Relaxed structures from a DFT study of these cases:
- bis(cyclopentadienyl)dihydridomolybdenum adsorbed on TiN(111), with a full layer of O in the places of the next N, and H on one O in three
- the reaction O-H* + MoCp2H2 → O-MoH(C5H5)2* + H2 (MoCp2H2 = bis(cyclopentadienyl)dihydridomolybdenum) on TiN(111), with a full layer of O in the places of the next N, and H on one O in three
- the reaction O-H* + MoCp2H2 → O-MoH2(C5H5)* + CpH (MoCp2H2 = bis(cyclopentadienyl)dihydridomolybdenum) on TiN(111), with a full layer of O in the places of the next N, and H on one O in three

They can include metastable forms and reference structures, such as a clean host or a free molecule. Learned potentials proposed many of the starting structures, and made any amorphous part.

A slab (C10H16MoN36O24Ti48), relaxed in r2SCAN+rVV10 with the first 48 atoms held:
135
Lattice="10.3475 0 0 -5.1737 8.9612 0 0 0 30" pbc="T T F"
O 1.725 0 6
O 6.898 0 6
O -0.862 1.494 6
O 4.312 1.494 6
O 1.725 2.987 6
O 6.898 2.987 6
O -0.862 4.481 6
O 4.312 4.481 6
O -3.449 5.974 6
O 1.725 5.974 6
O -0.862 7.468 6
O 4.312 7.468 6
Ti 3.449 0 6.95
Ti 8.623 0 6.95
Ti 0.862 1.494 6.95
Ti 6.036 1.494 6.95
Ti -1.725 2.987 6.95
Ti 3.449 2.987 6.95
Ti 0.862 4.481 6.95
Ti 6.036 4.481 6.95
Ti -1.725 5.974 6.95
Ti 3.449 5.974 6.95
Ti -4.312 7.468 6.95
Ti 0.862 7.468 6.95
N 0 0 8.17
N 5.174 0 8.17
N 2.587 1.494 8.17
N 7.761 1.494 8.17
N 0 2.987 8.17
N 5.174 2.987 8.17
N -2.587 4.481 8.17
N 2.587 4.481 8.17
N 0 5.974 8.17
N 5.174 5.974 8.17
N -2.587 7.468 8.17
N 2.587 7.468 8.17
Ti 1.725 0 9.389
Ti 6.898 0 9.389
Ti -0.862 1.494 9.389
Ti 4.312 1.494 9.389
Ti 1.725 2.987 9.389
Ti 6.898 2.987 9.389
Ti -0.862 4.481 9.389
Ti 4.312 4.481 9.389
Ti -3.449 5.974 9.389
Ti 1.725 5.974 9.389
Ti -0.862 7.468 9.389
Ti 4.312 7.468 9.389
N 0.86 1.496 10.612
N 6.034 1.497 10.612
N -1.721 2.987 10.612
N 3.453 2.987 10.612
N 0.86 4.476 10.612
N 6.034 4.478 10.612
N -1.726 5.978 10.611
N 3.446 5.978 10.613
N -4.307 7.467 10.612
N 0.866 7.467 10.612
N -1.726 8.957 10.611
N 3.446 8.956 10.613
Ti 2.587 1.493 11.832
Ti 7.76 1.493 11.834
Ti 0.001 2.985 11.848
Ti 5.175 2.99 11.848
Ti -2.586 4.478 11.832
Ti 2.587 4.479 11.834
Ti 0 5.973 11.833
Ti 5.171 5.975 11.835
Ti 0.001 8.96 11.833
Ti 5.172 8.958 11.835
Ti -2.587 7.468 11.85
Ti 2.585 7.468 11.852
N -0.859 1.503 13.066
N 4.316 1.502 13.067
N 1.712 2.988 13.064
N 6.886 2.984 13.065
N -0.857 4.469 13.067
N 4.315 4.468 13.066
N -3.445 5.984 13.064
N 1.73 5.983 13.07
N -0.873 7.467 13.064
N 4.301 7.467 13.072
N -3.445 8.948 13.064
N 1.73 8.949 13.069
Ti 3.481 0.053 14.249
Ti 0.901 1.426 14.235
Ti 3.366 2.985 14.249
Ti 8.54 2.987 14.249
Ti 6.074 4.545 14.236
Ti -1.692 5.918 14.248
Ti 8.663 0.067 14.251
Ti 6.075 1.421 14.25
Ti 0.9 4.55 14.252
Ti 3.49 5.903 14.25
Ti 0.777 7.467 14.253
Ti 5.967 7.467 14.262
O 0 0.002 15.273
O 5.169 0.002 15.269
O 2.584 1.49 15.26
O 7.76 1.493 15.269
O 2.585 4.477 15.269
O 7.757 4.479 15.261
O -0.004 5.968 15.269
O 5.174 5.968 15.273
O 0 2.982 15.384
O 5.174 2.989 15.385
O -2.584 7.466 15.378
O 2.582 7.466 15.384
H 0.023 2.948 16.347
H 5.197 3.02 16.347
H 2.556 7.464 16.346
H -2.484 7.467 16.372
H 1.135 0.298 17.234
H 6.322 5.675 17.234
H 3.734 0.938 17.394
H -1.421 5.052 17.394
H -1.316 7.476 17.643
C 1.729 0.324 18.136
C 6.916 5.653 18.136
C 3.1 0.701 18.233
C -2.058 5.285 18.232
Mo -2.344 7.473 18.982
C 1.28 0.054 19.469
C 6.465 5.92 19.468
C 3.488 0.667 19.593
C -1.671 5.321 19.593
H -0.775 7.478 19.581
H 5.46 6.196 19.748
H -4.896 8.733 19.748
H 4.472 0.889 19.973
H -0.686 5.105 19.972
C 2.372 0.259 20.373
C -2.789 5.721 20.372
H 2.349 0.164 21.446
H -2.813 5.815 21.445

A slab (C10H16MoN36O24Ti48), relaxed in r2SCAN+rVV10 with the first 48 atoms held:
135
Lattice="10.3475 0 0 -5.1737 8.9612 0 0 0 30" pbc="T T F"
O 1.725 0 6
O 6.898 0 6
O -0.862 1.494 6
O 4.312 1.494 6
O 1.725 2.987 6
O 6.898 2.987 6
O -0.862 4.481 6
O 4.312 4.481 6
O -3.449 5.974 6
O 1.725 5.974 6
O -0.862 7.468 6
O 4.312 7.468 6
Ti 3.449 0 6.95
Ti 8.623 0 6.95
Ti 0.862 1.494 6.95
Ti 6.036 1.494 6.95
Ti -1.725 2.987 6.95
Ti 3.449 2.987 6.95
Ti 0.862 4.481 6.95
Ti 6.036 4.481 6.95
Ti -1.725 5.974 6.95
Ti 3.449 5.974 6.95
Ti -4.312 7.468 6.95
Ti 0.862 7.468 6.95
N 0 0 8.17
N 5.174 0 8.17
N 2.587 1.494 8.17
N 7.761 1.494 8.17
N 0 2.987 8.17
N 5.174 2.987 8.17
N -2.587 4.481 8.17
N 2.587 4.481 8.17
N 0 5.974 8.17
N 5.174 5.974 8.17
N -2.587 7.468 8.17
N 2.587 7.468 8.17
Ti 1.725 0 9.389
Ti 6.898 0 9.389
Ti -0.862 1.494 9.389
Ti 4.312 1.494 9.389
Ti 1.725 2.987 9.389
Ti 6.898 2.987 9.389
Ti -0.862 4.481 9.389
Ti 4.312 4.481 9.389
Ti -3.449 5.974 9.389
Ti 1.725 5.974 9.389
Ti -0.862 7.468 9.389
Ti 4.312 7.468 9.389
N 0.86 1.496 10.612
N 6.034 1.497 10.613
N -1.721 2.987 10.612
N 3.453 2.987 10.612
N 0.86 4.476 10.612
N 6.033 4.477 10.612
N -1.727 5.977 10.612
N 3.446 5.978 10.613
N -4.308 7.468 10.613
N 0.867 7.467 10.613
N -1.727 8.957 10.611
N 3.447 8.957 10.612
Ti 2.586 1.491 11.832
Ti 7.761 1.492 11.835
Ti 5.172 2.987 11.848
Ti 2.586 4.48 11.834
Ti 7.758 4.479 11.832
Ti 0 5.973 11.833
Ti 5.172 5.973 11.835
Ti -2.586 7.466 11.848
Ti 0 8.959 11.833
Ti 5.173 8.96 11.836
Ti 0 2.987 11.851
Ti 2.589 7.469 11.851
N -0.858 1.5 13.066
N 4.318 1.502 13.064
N 1.712 2.988 13.065
N 6.887 2.986 13.067
N -0.856 4.47 13.064
N 4.319 4.469 13.066
N -3.445 5.984 13.066
N 1.729 5.98 13.07
N -0.876 7.468 13.065
N 4.297 7.466 13.069
N 1.731 8.947 13.068
N -3.445 8.951 13.068
Ti 3.488 0.071 14.247
Ti 6.075 1.422 14.245
Ti 3.371 2.985 14.239
Ti 8.559 2.985 14.248
Ti 6.078 4.548 14.249
Ti -1.685 5.904 14.243
Ti 3.488 5.9 14.249
Ti 0.779 7.463 14.248
Ti 5.954 7.466 14.249
Ti 8.663 0.067 14.253
Ti 0.893 1.437 14.251
Ti 0.895 4.538 14.263
O 2.587 1.491 15.261
O 7.757 1.49 15.269
O 2.588 4.472 15.271
O 7.759 4.478 15.265
O -0.007 5.972 15.267
O 5.174 5.97 15.269
O -5.173 8.959 15.274
O -0.002 8.959 15.266
O -0.004 2.987 15.379
O 5.176 2.984 15.384
O -2.587 7.47 15.384
O 2.583 7.462 15.383
H 5.192 2.98 16.347
H 2.564 7.439 16.345
H -2.577 7.493 16.346
H 0.007 3.073 16.373
H 0.92 0.855 17.275
H 8.007 2.331 17.317
H 2.539 2.995 17.318
H -1.897 4.961 17.48
H 0.392 4.108 17.664
C 1.217 1.41 18.152
C 2.108 2.52 18.185
C 8.243 2.878 18.218
C -1.902 4.284 18.319
Mo 0.02 3.161 19.013
C 0.844 1.136 19.507
C 8.346 2.351 19.545
C 2.282 2.923 19.53
H 0.655 4.601 19.595
C -1.682 4.619 19.676
H 0.2 0.334 19.83
H 8.213 1.317 19.822
H 2.89 3.748 19.864
H -1.487 5.608 20.057
C 1.499 2.079 20.364
C -1.732 3.429 20.449
H 1.451 2.118 21.44
H -1.626 3.363 21.52

A slab (C10H16MoN36O24Ti48), relaxed in r2SCAN+rVV10 with the first 48 atoms held:
135
Lattice="10.3475 0 0 -5.1737 8.9612 0 0 0 30" pbc="T T F"
O 1.725 0 6
O 6.898 0 6
O -0.862 1.494 6
O 4.312 1.494 6
O 1.725 2.987 6
O 6.898 2.987 6
O -0.862 4.481 6
O 4.312 4.481 6
O -3.449 5.974 6
O 1.725 5.974 6
O -0.862 7.468 6
O 4.312 7.468 6
Ti 3.449 0 6.95
Ti 8.623 0 6.95
Ti 0.862 1.494 6.95
Ti 6.036 1.494 6.95
Ti -1.725 2.987 6.95
Ti 3.449 2.987 6.95
Ti 0.862 4.481 6.95
Ti 6.036 4.481 6.95
Ti -1.725 5.974 6.95
Ti 3.449 5.974 6.95
Ti -4.312 7.468 6.95
Ti 0.862 7.468 6.95
N 0 0 8.17
N 5.174 0 8.17
N 2.587 1.494 8.17
N 7.761 1.494 8.17
N 0 2.987 8.17
N 5.174 2.987 8.17
N -2.587 4.481 8.17
N 2.587 4.481 8.17
N 0 5.974 8.17
N 5.174 5.974 8.17
N -2.587 7.468 8.17
N 2.587 7.468 8.17
Ti 1.725 0 9.389
Ti 6.898 0 9.389
Ti -0.862 1.494 9.389
Ti 4.312 1.494 9.389
Ti 1.725 2.987 9.389
Ti 6.898 2.987 9.389
Ti -0.862 4.481 9.389
Ti 4.312 4.481 9.389
Ti -3.449 5.974 9.389
Ti 1.725 5.974 9.389
Ti -0.862 7.468 9.389
Ti 4.312 7.468 9.389
N 0.86 1.496 10.612
N 6.034 1.496 10.613
N -1.721 2.986 10.612
N 3.454 2.987 10.612
N 0.859 4.477 10.612
N 6.034 4.477 10.612
N -1.727 5.977 10.612
N 3.447 5.979 10.613
N -4.307 7.468 10.612
N 0.866 7.467 10.612
N -1.726 8.957 10.612
N 3.447 8.957 10.612
Ti 2.586 1.493 11.832
Ti 7.76 1.492 11.835
Ti 0.001 2.985 11.848
Ti 5.175 2.988 11.848
Ti 2.587 4.478 11.832
Ti 7.761 4.477 11.831
Ti -0.002 5.975 11.834
Ti 5.172 5.973 11.833
Ti 0 8.958 11.835
Ti 5.173 8.959 11.834
Ti -2.585 7.467 11.851
Ti 2.585 7.469 11.85
N -0.858 1.504 13.066
N 4.316 1.499 13.068
N 1.711 2.987 13.064
N 6.885 2.985 13.066
N -0.857 4.47 13.066
N 4.316 4.467 13.065
N -3.446 5.982 13.064
N 1.731 5.984 13.067
N -0.873 7.467 13.066
N 4.301 7.467 13.07
N -3.445 8.948 13.065
N 1.732 8.949 13.069
Ti 0.902 1.425 14.24
Ti 6.077 1.421 14.249
Ti 3.366 2.983 14.246
Ti 8.541 2.988 14.248
Ti 0.903 4.548 14.246
Ti 6.074 4.548 14.245
Ti -1.692 5.918 14.247
Ti 3.492 5.903 14.249
Ti 0.781 7.468 14.249
Ti 3.48 0.051 14.252
Ti 8.665 0.068 14.251
Ti 5.967 7.466 14.262
O 0.003 0.003 15.272
O 5.172 0 15.274
O 2.587 1.492 15.262
O 7.761 1.493 15.269
O 2.586 4.478 15.266
O 7.76 4.478 15.264
O 0.002 5.97 15.268
O 5.175 5.967 15.266
O -0.001 2.989 15.384
O 5.168 2.984 15.385
O -2.587 7.46 15.379
O 2.59 7.465 15.383
H -0.008 3 16.347
H 5.138 2.982 16.347
H 2.609 7.456 16.345
H -2.663 7.411 16.372
H 3.965 0.361 17.273
H 1.292 0.63 17.313
H -0.766 5.776 17.331
H 7.112 4.774 17.495
H -3.709 7.174 17.666
C 3.335 0.33 18.149
C 1.924 0.512 18.18
C -1.355 5.694 18.233
C -2.66 5.13 18.334
Mo -2.709 7.36 19.016
C 3.762 0.159 19.505
C 1.488 0.455 19.525
C -0.963 6.063 19.56
H 6.079 7.154 19.6
C 7.285 5.149 19.69
H 4.783 0.03 19.829
H -0.013 6.492 19.837
H 0.467 0.547 19.859
H 6.338 4.802 20.07
C 2.616 0.23 20.361
C -2.024 5.733 20.463
H 2.608 0.174 21.437
H -2.026 5.863 21.533

A slab (C10H16MoN36O24Ti48), relaxed in r2SCAN+rVV10 with the first 48 atoms held:
135
Lattice="10.3475 0 0 -5.1737 8.9612 0 0 0 30" pbc="T T F"
O 1.725 0 6
O 6.898 0 6
O -0.862 1.494 6
O 4.312 1.494 6
O 1.725 2.987 6
O 6.898 2.987 6
O -0.862 4.481 6
O 4.312 4.481 6
O -3.449 5.974 6
O 1.725 5.974 6
O -0.862 7.468 6
O 4.312 7.468 6
Ti 3.449 0 6.95
Ti 8.623 0 6.95
Ti 0.862 1.494 6.95
Ti 6.036 1.494 6.95
Ti -1.725 2.987 6.95
Ti 3.449 2.987 6.95
Ti 0.862 4.481 6.95
Ti 6.036 4.481 6.95
Ti -1.725 5.974 6.95
Ti 3.449 5.974 6.95
Ti -4.312 7.468 6.95
Ti 0.862 7.468 6.95
N 0 0 8.17
N 5.174 0 8.17
N 2.587 1.494 8.17
N 7.761 1.494 8.17
N 0 2.987 8.17
N 5.174 2.987 8.17
N -2.587 4.481 8.17
N 2.587 4.481 8.17
N 0 5.974 8.17
N 5.174 5.974 8.17
N -2.587 7.468 8.17
N 2.587 7.468 8.17
Ti 1.725 0 9.389
Ti 6.898 0 9.389
Ti -0.862 1.494 9.389
Ti 4.312 1.494 9.389
Ti 1.725 2.987 9.389
Ti 6.898 2.987 9.389
Ti -0.862 4.481 9.389
Ti 4.312 4.481 9.389
Ti -3.449 5.974 9.389
Ti 1.725 5.974 9.389
Ti -0.862 7.468 9.389
Ti 4.312 7.468 9.389
N 0.862 1.488 10.619
N 6.036 1.502 10.615
N -1.71 2.972 10.601
N 3.464 3.002 10.602
N 0.863 4.472 10.615
N 6.035 4.486 10.619
N -1.732 5.978 10.613
N 3.452 5.981 10.618
N -4.306 7.467 10.613
N 0.848 7.467 10.594
N -1.732 8.958 10.613
N 3.452 8.954 10.618
Ti 5.169 0 11.823
Ti 2.611 1.53 11.799
Ti 7.773 1.487 11.841
Ti -2.562 4.442 11.8
Ti 2.599 4.486 11.84
Ti -0.005 5.973 11.824
Ti 2.534 7.469 11.821
Ti 0.006 2.969 11.864
Ti 5.18 3.006 11.864
Ti 5.189 6.018 11.882
Ti -2.626 7.467 11.897
Ti 5.189 8.916 11.881
N 1.748 0.014 13.045
N -3.426 5.959 13.046
N -0.873 7.467 13.05
N 4.264 7.467 13.036
N -0.858 1.502 13.067
N 4.313 1.51 13.065
N 1.717 2.986 13.069
N 6.89 2.987 13.069
N -0.861 4.462 13.065
N 4.316 4.469 13.067
N 1.725 5.989 13.059
N 1.725 8.944 13.059
Ti 8.664 0.029 14.187
Ti 3.46 0.074 14.194
Ti 0.917 1.409 14.193
Ti 6.075 1.41 14.246
Ti 0.9 4.563 14.247
Ti 6.092 4.564 14.194
Ti -1.715 5.897 14.194
Ti 3.49 5.943 14.185
Ti 0.765 7.467 14.246
Ti 3.349 2.99 14.273
Ti 8.522 2.984 14.273
O 2.586 1.483 15.289
O 7.763 1.482 15.278
O -2.588 4.489 15.29
O 2.589 4.489 15.278
O -0.014 5.982 15.274
O -0.014 8.951 15.273
O -0.028 0.055 15.382
O 0 2.989 15.373
O 5.174 2.982 15.372
O 5.146 5.918 15.379
O 2.573 7.466 15.371
O -2.434 7.466 15.546
Ti 5.933 7.467 15.884
H 5.194 2.934 16.332
H 0.019 3.035 16.333
H -1.795 7.466 16.273
H 2.561 7.463 16.334
H 4.348 7.459 17.265
H 8.912 0.872 17.411
H 3.758 5.081 17.419
H 1.238 1.009 17.536
H 6.434 4.974 17.525
H -3.748 7.473 17.685
C 0.585 0.72 18.349
C 9.511 0.661 18.289
C 4.36 5.296 18.293
C 5.783 5.255 18.343
Mo 5.17 7.464 18.752
C 9.035 0.224 19.547
C 6.208 5.642 19.648
C 3.888 5.725 19.555
C 1.005 0.337 19.657
H 7.999 0.087 19.816
H 2.852 5.85 19.831
H 2.019 0.336 20.023
H -3.124 5.654 20.007
C 10.17 0.031 20.399
C 5.026 5.931 20.399
H 4.995 6.227 21.435
H 4.961 8.694 21.435

A slab (C10H16MoN36O24Ti48), relaxed in r2SCAN+rVV10 with the first 48 atoms held:
135
Lattice="10.3475 0 0 -5.1737 8.9612 0 0 0 30" pbc="T T F"
O 1.725 0 6
O 6.898 0 6
O -0.862 1.494 6
O 4.312 1.494 6
O 1.725 2.987 6
O 6.898 2.987 6
O -0.862 4.481 6
O 4.312 4.481 6
O -3.449 5.974 6
O 1.725 5.974 6
O -0.862 7.468 6
O 4.312 7.468 6
Ti 3.449 0 6.95
Ti 8.623 0 6.95
Ti 0.862 1.494 6.95
Ti 6.036 1.494 6.95
Ti -1.725 2.987 6.95
Ti 3.449 2.987 6.95
Ti 0.862 4.481 6.95
Ti 6.036 4.481 6.95
Ti -1.725 5.974 6.95
Ti 3.449 5.974 6.95
Ti -4.312 7.468 6.95
Ti 0.862 7.468 6.95
N 0 0 8.17
N 5.174 0 8.17
N 2.587 1.494 8.17
N 7.761 1.494 8.17
N 0 2.987 8.17
N 5.174 2.987 8.17
N -2.587 4.481 8.17
N 2.587 4.481 8.17
N 0 5.974 8.17
N 5.174 5.974 8.17
N -2.587 7.468 8.17
N 2.587 7.468 8.17
Ti 1.725 0 9.389
Ti 6.898 0 9.389
Ti -0.862 1.494 9.389
Ti 4.312 1.494 9.389
Ti 1.725 2.987 9.389
Ti 6.898 2.987 9.389
Ti -0.862 4.481 9.389
Ti 4.312 4.481 9.389
Ti -3.449 5.974 9.389
Ti 1.725 5.974 9.389
Ti -0.862 7.468 9.389
Ti 4.312 7.468 9.389
N 0.86 1.497 10.612
N 6.034 1.497 10.612
N -1.721 2.987 10.613
N 3.454 2.986 10.612
N 0.859 4.476 10.612
N 6.034 4.477 10.612
N -1.727 5.977 10.612
N 3.447 5.978 10.612
N -4.307 7.468 10.612
N 0.866 7.467 10.612
N -1.727 8.957 10.611
N 3.447 8.958 10.612
Ti 5.174 -0.001 11.833
Ti 2.586 1.492 11.832
Ti 7.759 1.493 11.836
Ti 0.001 2.986 11.849
Ti 5.176 2.989 11.849
Ti -2.586 4.479 11.837
Ti 2.587 4.479 11.832
Ti -0.002 5.972 11.833
Ti 5.172 5.974 11.833
Ti 2.585 7.469 11.848
Ti 5.173 8.96 11.832
Ti -2.587 7.468 11.851
N -0.858 1.503 13.068
N 4.316 1.501 13.067
N 1.711 2.986 13.065
N 6.885 2.985 13.069
N -0.858 4.471 13.07
N 4.317 4.468 13.065
N -3.443 5.982 13.065
N 1.731 5.982 13.064
N -0.876 7.467 13.065
N 4.3 7.467 13.067
N -3.443 8.951 13.064
N 1.732 8.95 13.066
Ti 0.903 1.423 14.247
Ti 6.076 1.423 14.247
Ti 3.367 2.984 14.246
Ti 6.076 4.547 14.246
Ti 0.901 4.551 14.247
Ti 3.49 5.903 14.246
Ti 0.785 7.466 14.238
Ti 5.972 7.466 14.248
Ti 3.479 0.057 14.258
Ti 8.663 0.067 14.25
Ti 8.54 2.987 14.252
Ti -1.694 5.914 14.258
O 10.345 0 15.269
O 2.586 1.493 15.263
O 7.759 1.49 15.271
O 2.586 4.479 15.264
O 7.758 4.48 15.277
O 0.001 5.974 15.263
O 5.171 5.973 15.262
O 0 8.959 15.268
O 0.003 2.986 15.385
O 5.17 2.985 15.384
O -2.588 7.464 15.377
O 2.585 7.461 15.384
H 0.033 2.964 16.347
H 5.143 2.965 16.346
H 2.576 7.431 16.347
H -2.592 7.538 16.373
H 5.31 8.138 17.346
H -0.161 8.154 17.324
H -0.838 5.576 17.433
H 6.032 5.571 17.422
H -2.599 8.443 17.676
C -0.395 7.606 18.225
C 5.56 7.584 18.24
C -0.788 6.242 18.279
C 5.975 6.226 18.277
Mo -2.588 7.442 19.044
C -0.419 8.135 19.539
H 2.574 0.071 19.584
C 6.244 5.906 19.645
C 5.584 8.101 19.558
C -1.045 5.932 19.652
H 0.163 0.15 19.841
H 4.988 0.191 19.81
H 6.548 4.941 20.017
H -1.333 4.966 20.035
C -0.825 7.11 20.438
C 6.01 7.073 20.445
H 6.086 7.149 21.517
H -0.894 7.194 21.51

A slab (C10H16MoN36O24Ti48), relaxed in r2SCAN+rVV10 with the first 48 atoms held:
135
Lattice="10.3475 0 0 -5.1737 8.9612 0 0 0 30" pbc="T T F"
O 1.725 0 6
O 6.898 0 6
O -0.862 1.494 6
O 4.312 1.494 6
O 1.725 2.987 6
O 6.898 2.987 6
O -0.862 4.481 6
O 4.312 4.481 6
O -3.449 5.974 6
O 1.725 5.974 6
O -0.862 7.468 6
O 4.312 7.468 6
Ti 3.449 0 6.95
Ti 8.623 0 6.95
Ti 0.862 1.494 6.95
Ti 6.036 1.494 6.95
Ti -1.725 2.987 6.95
Ti 3.449 2.987 6.95
Ti 0.862 4.481 6.95
Ti 6.036 4.481 6.95
Ti -1.725 5.974 6.95
Ti 3.449 5.974 6.95
Ti -4.312 7.468 6.95
Ti 0.862 7.468 6.95
N 0 0 8.17
N 5.174 0 8.17
N 2.587 1.494 8.17
N 7.761 1.494 8.17
N 0 2.987 8.17
N 5.174 2.987 8.17
N -2.587 4.481 8.17
N 2.587 4.481 8.17
N 0 5.974 8.17
N 5.174 5.974 8.17
N -2.587 7.468 8.17
N 2.587 7.468 8.17
Ti 1.725 0 9.389
Ti 6.898 0 9.389
Ti -0.862 1.494 9.389
Ti 4.312 1.494 9.389
Ti 1.725 2.987 9.389
Ti 6.898 2.987 9.389
Ti -0.862 4.481 9.389
Ti 4.312 4.481 9.389
Ti -3.449 5.974 9.389
Ti 1.725 5.974 9.389
Ti -0.862 7.468 9.389
Ti 4.312 7.468 9.389
N 0.862 1.488 10.619
N 6.035 1.502 10.616
N -1.709 2.971 10.601
N 3.464 3.002 10.602
N 0.862 4.472 10.616
N 6.035 4.486 10.618
N -1.733 5.978 10.612
N 3.451 5.98 10.618
N -4.305 7.467 10.611
N 0.847 7.467 10.594
N -1.733 8.958 10.612
N 3.452 8.955 10.618
Ti 2.611 1.532 11.799
Ti 7.774 1.486 11.843
Ti -2.561 4.44 11.799
Ti 2.6 4.487 11.842
Ti -0.01 5.976 11.824
Ti 2.529 7.469 11.815
Ti -0.01 8.959 11.822
Ti 0.006 2.966 11.867
Ti 5.18 3.008 11.867
Ti 5.19 6.021 11.878
Ti -2.627 7.467 11.898
Ti 5.19 8.914 11.878
N 1.751 0.019 13.04
N -3.423 5.954 13.039
N 4.251 7.468 13.021
N -0.857 1.499 13.07
N 4.314 1.512 13.065
N 1.717 2.985 13.072
N 6.89 2.988 13.072
N -0.86 4.461 13.066
N 4.317 4.473 13.069
N 1.727 5.988 13.062
N -0.874 7.467 13.05
N 1.727 8.945 13.063
Ti 8.685 0.022 14.199
Ti 3.462 0.074 14.19
Ti 0.913 1.396 14.197
Ti 6.076 1.412 14.25
Ti 6.088 4.575 14.196
Ti -1.712 5.898 14.19
Ti 3.509 5.95 14.196
Ti 0.768 7.467 14.248
Ti 3.345 2.989 14.278
Ti 8.518 2.985 14.278
Ti 0.901 4.561 14.251
O 2.586 1.48 15.284
O 7.762 1.481 15.269
O -2.589 4.492 15.285
O 2.588 4.491 15.27
O -0.013 5.981 15.27
O -0.014 8.952 15.27
O 10.33 0.001 15.367
O -0.003 2.984 15.373
O 5.171 2.989 15.373
O 5.157 5.973 15.359
O 2.575 7.466 15.368
O -2.431 7.467 15.564
Ti 5.976 7.465 16.017
H 5.172 2.949 16.334
H -0.003 3.021 16.334
H -1.778 7.466 16.28
H 2.594 7.463 16.332
H 4.398 7.458 17.218
H 6.235 4.829 17.444
H 1.015 1.112 17.485
H 3.572 5.122 17.683
H 8.708 0.796 17.775
H -3.455 7.448 17.826
C 5.705 5.182 18.318
C 0.508 0.735 18.361
C 9.452 0.591 18.533
C 4.299 5.313 18.461
Mo 5.369 7.439 18.6
C 1.137 0.343 19.587
C 6.308 5.557 19.561
H 2.195 0.388 19.791
H -2.986 5.516 19.784
C 4.031 5.726 19.796
C 9.214 0.162 19.869
H 3.052 5.93 20.202
H 3.071 8.908 20.293
C 0.104 0.033 20.522
C 5.255 5.847 20.48
H 5.381 6.162 21.504
H -4.92 8.664 21.538

A slab (C10H14MoN36O24Ti48), relaxed in r2SCAN+rVV10 with the first 48 atoms held:
133
Lattice="10.3475 0 0 -5.1737 8.9612 0 0 0 30" pbc="T T F"
O 1.725 0 6
O 6.898 0 6
O -0.862 1.494 6
O 4.311 1.494 6
O 1.725 2.987 6
O 6.898 2.987 6
O -0.862 4.481 6
O 4.311 4.481 6
O -3.449 5.974 6
O 1.725 5.974 6
O -0.862 7.468 6
O 4.312 7.468 6
Ti 3.449 0 6.95
Ti 8.623 0 6.95
Ti 0.862 1.494 6.95
Ti 6.036 1.494 6.95
Ti -1.725 2.987 6.95
Ti 3.449 2.987 6.95
Ti 0.862 4.481 6.95
Ti 6.036 4.481 6.95
Ti -1.725 5.974 6.95
Ti 3.449 5.974 6.95
Ti -4.311 7.468 6.95
Ti 0.862 7.468 6.95
N 0 0 8.169
N 5.174 0 8.169
N 2.587 1.494 8.169
N 7.761 1.494 8.169
N 0 2.987 8.169
N 5.174 2.987 8.169
N -2.587 4.481 8.169
N 2.587 4.481 8.169
N 0 5.974 8.169
N 5.174 5.974 8.169
N -2.587 7.468 8.169
N 2.587 7.468 8.169
Ti 1.725 0 9.389
Ti 6.898 0 9.389
Ti -0.862 1.494 9.389
Ti 4.311 1.494 9.389
Ti 1.725 2.987 9.389
Ti 6.898 2.987 9.389
Ti -0.862 4.481 9.389
Ti 4.311 4.481 9.389
Ti -3.449 5.974 9.389
Ti 1.725 5.974 9.389
Ti -0.862 7.468 9.389
Ti 4.312 7.468 9.389
N 0.859 1.493 10.609
N 6.036 1.502 10.609
N -1.72 2.986 10.62
N 3.457 2.99 10.609
N 0.86 4.475 10.615
N 6.037 4.482 10.617
N -1.725 5.972 10.61
N 3.445 5.976 10.621
N 0.863 7.464 10.609
N 6.035 7.465 10.609
N -1.727 8.958 10.604
N 3.444 8.956 10.615
Ti 5.181 0.003 11.818
Ti 2.584 1.507 11.81
Ti 7.75 1.491 11.846
Ti 5.179 2.999 11.85
Ti -2.581 4.478 11.84
Ti 0.003 5.966 11.84
Ti 5.169 5.98 11.836
Ti -2.592 7.459 11.84
Ti 2.566 7.468 11.844
Ti 5.166 8.959 11.832
Ti 0.015 2.97 11.851
Ti 2.586 4.464 11.851
N 4.318 1.506 13.037
N -0.861 7.436 13.028
N -3.466 8.946 13.029
N -0.859 1.509 13.068
N 1.71 2.99 13.069
N 6.883 2.992 13.077
N -0.864 4.483 13.083
N 4.32 4.468 13.075
N -3.448 5.98 13.08
N 1.733 5.986 13.075
N 4.312 7.467 13.076
N 1.736 8.949 13.068
Ti -1.709 8.937 14.132
Ti 0.901 1.437 14.211
Ti 6.068 1.432 14.242
Ti 3.384 2.981 14.234
Ti 0.782 7.492 14.238
Ti 8.679 0.065 14.255
Ti 8.545 2.996 14.261
Ti 6.074 4.543 14.279
Ti 0.891 4.555 14.263
Ti 3.485 5.903 14.252
Ti -1.732 5.988 14.323
Ti -4.308 7.462 14.329
O -5.17 8.955 15.245
O 5.093 0.046 15.296
O 7.753 1.486 15.26
O -2.577 4.489 15.275
O 2.587 4.467 15.262
O -0.002 5.981 15.266
O 5.17 5.989 15.273
O -2.57 7.554 15.327
O 2.673 1.396 15.352
O 0.006 2.979 15.39
O 5.161 2.968 15.375
O 2.581 7.473 15.39
H 4.978 2.778 16.316
H 0.005 2.95 16.357
H 2.628 7.472 16.353
H 1.095 1.226 16.831
Mo 3.407 0.377 17.052
H -0.071 7.008 17.102
H 3.776 1.961 17.466
H 6.231 0.446 17.765
C 1.334 0.923 17.845
C -0.454 7.736 17.799
H 5.491 7.87 17.799
C 5.31 0.035 18.15
C -4.677 8.789 18.341
H -2.398 6.819 18.432
C -1.682 7.621 18.518
H 1.708 2.938 18.804
C 1.222 1.973 18.865
C 4.453 0.657 19.103
C -1.825 8.77 19.33
C 0.005 0.168 19.566
H 4.607 1.619 19.564
C 0.455 1.508 19.892
H 2.5 0.04 19.954
H 4.552 8.514 20.199
H 0.218 2.037 20.805
